Relaxed crystal structures

Hf10Mo3Si (P63/mmc), relaxed in r2SCAN:
{"group": "P6_3/mmc", "cell": {"a": 8.685, "c": 8.732}, "sites": [["Hf", "2a", 0, 0, 0], ["Hf", "6h", 0.5382, 0.0764, 0.25], ["Hf", "12k", 0.2003, 0.4006, 0.0449], ["Mo", "6h", 0.8851, 0.7702, 0.25], ["Si", "2c", "1/3", "2/3", 0.25]]}

Hf9Mo4Si (P63/mmc), relaxed in r2SCAN:
{"group": "P6_3/mmc", "cell": {"a": 8.632, "c": 8.659}, "sites": [["Mo", "2a", 0, 0, 0], ["Hf", "6h", 0.5379, 0.0758, 0.25], ["Hf", "12k", 0.1976, 0.3952, 0.045], ["Mo", "6h", 0.8905, 0.781, 0.25], ["Si", "2c", "1/3", "2/3", 0.25]]}

Hf9Os4Si (P63/mmc), relaxed in r2SCAN:
{"group": "P6_3/mmc", "cell": {"a": 8.449, "c": 8.686}, "sites": [["Os", "2a", 0, 0, 0], ["Hf", "6h", 0.5411, 0.0822, 0.25], ["Hf", "12k", 0.1921, 0.3842, 0.0545], ["Os", "6h", 0.8877, 0.7754, 0.25], ["Si", "2c", "1/3", "2/3", 0.25]]}

Hf9Ir3AlSi (P63/mmc), relaxed in r2SCAN:
{"group": "P6_3/mmc", "cell": {"a": 8.404, "c": 8.682}, "sites": [["Al", "2a", 0, 0, 0], ["Hf", "6h", 0.5357, 0.0714, 0.25], ["Hf", "12k", 0.1989, 0.3978, 0.0467], ["Ir", "6h", 0.8839, 0.7678, 0.25], ["Si", "2c", "1/3", "2/3", 0.25]]}

ScHf9Ir3Si (P63/mmc), relaxed in r2SCAN:
{"group": "P6_3/mmc", "cell": {"a": 8.443, "c": 8.889}, "sites": [["Sc", "2a", 0, 0, 0], ["Hf", "6h", 0.5339, 0.0678, 0.25], ["Hf", "12k", 0.2037, 0.4074, 0.0451], ["Ir", "6h", 0.8778, 0.7556, 0.25], ["Si", "2c", "1/3", "2/3", 0.25]]}

Hf9VIr3Si (P63/mmc), relaxed in r2SCAN:
{"group": "P6_3/mmc", "cell": {"a": 8.436, "c": 8.639}, "sites": [["V", "2a", 0, 0, 0], ["Hf", "6h", 0.5371, 0.0742, 0.25], ["Hf", "12k", 0.1958, 0.3916, 0.0512], ["Ir", "6h", 0.8875, 0.775, 0.25], ["Si", "2c", "1/3", "2/3", 0.25]]}

Hf9TiOs3Si (P63/mmc), relaxed in r2SCAN:
{"group": "P6_3/mmc", "cell": {"a": 8.568, "c": 8.508}, "sites": [["Ti", "2a", 0, 0, 0], ["Hf", "6h", 0.5388, 0.0776, 0.25], ["Hf", "12k", 0.1957, 0.3914, 0.0474], ["Os", "6h", 0.8889, 0.7778, 0.25], ["Si", "2c", "1/3", "2/3", 0.25]]}

Hf9Os3AlSi (P63/mmc), relaxed in r2SCAN:
{"group": "P6_3/mmc", "cell": {"a": 8.51, "c": 8.515}, "sites": [["Al", "2a", 0, 0, 0], ["Hf", "6h", 0.5403, 0.0806, 0.25], ["Hf", "12k", 0.1952, 0.3904, 0.0485], ["Os", "6h", 0.8875, 0.775, 0.25], ["Si", "2c", "1/3", "2/3", 0.25]]}

Hf9Re3PtSi (P63/mmc), relaxed in r2SCAN:
{"group": "P6_3/mmc", "cell": {"a": 8.666, "c": 8.342}, "sites": [["Si", "2a", 0, 0, 0], ["Hf", "6h", 0.544, 0.088, 0.25], ["Hf", "12k", 0.1922, 0.3844, 0.0567], ["Re", "6h", 0.8887, 0.7774, 0.25], ["Pt", "2c", "1/3", "2/3", 0.25]]}

Sc3Hf6Os3PtSi (P63/mmc), relaxed in r2SCAN:
{"group": "P6_3/mmc", "cell": {"a": 8.701, "c": 8.207}, "sites": [["Si", "2a", 0, 0, 0], ["Sc", "6h", 0.5421, 0.0842, 0.25], ["Hf", "12k", 0.1914, 0.3828, 0.0559], ["Os", "6h", 0.8904, 0.7808, 0.25], ["Pt", "2c", "1/3", "2/3", 0.25]]}

Hf9Os3PtSi (P63/mmc), relaxed in r2SCAN:
{"group": "P6_3/mmc", "cell": {"a": 8.612, "c": 8.335}, "sites": [["Si", "2a", 0, 0, 0], ["Hf", "6h", 0.5439, 0.0878, 0.25], ["Hf", "12k", 0.1918, 0.3836, 0.0554], ["Os", "6h", 0.8895, 0.779, 0.25], ["Pt", "2c", "1/3", "2/3", 0.25]]}

Hf9Os3IrSi (P63/mmc), relaxed in r2SCAN:
{"group": "P6_3/mmc", "cell": {"a": 8.579, "c": 8.352}, "sites": [["Si", "2a", 0, 0, 0], ["Hf", "6h", 0.5429, 0.0858, 0.25], ["Hf", "12k", 0.1936, 0.3872, 0.0564], ["Os", "6h", 0.8887, 0.7774, 0.25], ["Ir", "2c", "1/3", "2/3", 0.25]]}

Hf9Re3PtSi (P63/mmc), relaxed in LDA:
{"group": "P6_3/mmc", "cell": {"a": 8.515, "c": 8.252}, "sites": [["Si", "2a", 0, 0, 0], ["Hf", "6h", 0.5442, 0.0884, 0.25], ["Hf", "12k", 0.1925, 0.385, 0.0547], ["Re", "6h", 0.8887, 0.7774, 0.25], ["Pt", "2c", "1/3", "2/3", 0.25]]}
